Relaxed crystal structures

MgTi2(PO4)3 (R-3c), relaxed in HSE06:
{"group": "R-3c", "cell": {"a": 8.582, "c": 20.51}, "sites": [["Mg", "6b", 0, 0, 0], ["Ti", "12c", 0, 0, 0.1443], ["P", "18e", 0.2956, 0, 0.25], ["O", "36f", 0.0075, 0.1969, 0.3106], ["O", "36f", 0.0173, 0.1833, 0.9246]]}

Mg2MnWO6 (R3), relaxed in HSE06:
{"group": "R3", "cell": {"a": 5.18, "c": 14.03}, "sites": [["Mg", "3a", 0, 0, 0], ["Mg", "3a", 0, 0, 0.5012], ["Mn", "3a", 0, 0, 0.219], ["W", "3a", 0, 0, 0.7045], ["O", "9b", 0.0061, 0.6429, 0.4342], ["O", "9b", 0.0072, 0.2898, 0.6103]]}

Mg2FeO2(BO3) (Pbam), relaxed in HSE06:
{"group": "Pbam", "cell": {"a": 9.249, "b": 12.291, "c": 3.008}, "sites": [["Mg", "2a", 0, 0, 0], ["Mg", "2d", 0, 0.5, 0.5], ["Mg", "4g", 0.002, 0.2822, 0], ["Fe", "4h", 0.2386, 0.1167, 0.5], ["B", "4h", 0.2262, 0.8602, 0.5], ["O", "4g", 0.1091, 0.1432, 0], ["O", "4g", 0.1174, 0.5769, 0], ["O", "4h", 0.126, 0.3576, 0.5], ["O", "4h", 0.1494, 0.7634, 0.5], ["O", "4h", 0.1493, 0.9568, 0.5]]}

MgVP4O12 (C2/c), relaxed in HSE06:
{"group": "C2/c", "cell": {"a": 11.896, "b": 8.316, "c": 10.174, "beta": 119.11}, "sites": [["Mg", "4e", 0, 0.5468, 0.25], ["V", "4c", 0.25, 0.25, 0], ["P", "8f", 0.0074, 0.2392, 0.4775], ["P", "8f", 0.196, 0.0119, 0.6913], ["O", "8f", 0.0256, 0.3775, 0.4009], ["O", "8f", 0.0458, 0.2653, 0.9166], ["O", "8f", 0.0785, 0.1078, 0.1448], ["O", "8f", 0.1411, 0.1474, 0.5643], ["O", "8f", 0.201, 0.4269, 0.827], ["O", "8f", 0.2301, 0.0791, 0.8393]]}

MgFeCr4O8 (F-43m), relaxed in HSE06:
{"group": "F-43m", "cell": {"a": 8.348}, "sites": [["Mg", "4a", 0, 0, 0], ["Fe", "4c", 0.25, 0.25, 0.25], ["Cr", "16e", 0.6252, 0.6252, 0.6252], ["O", "16e", 0.3878, 0.3878, 0.3878], ["O", "16e", 0.8634, 0.8634, 0.8634]]}
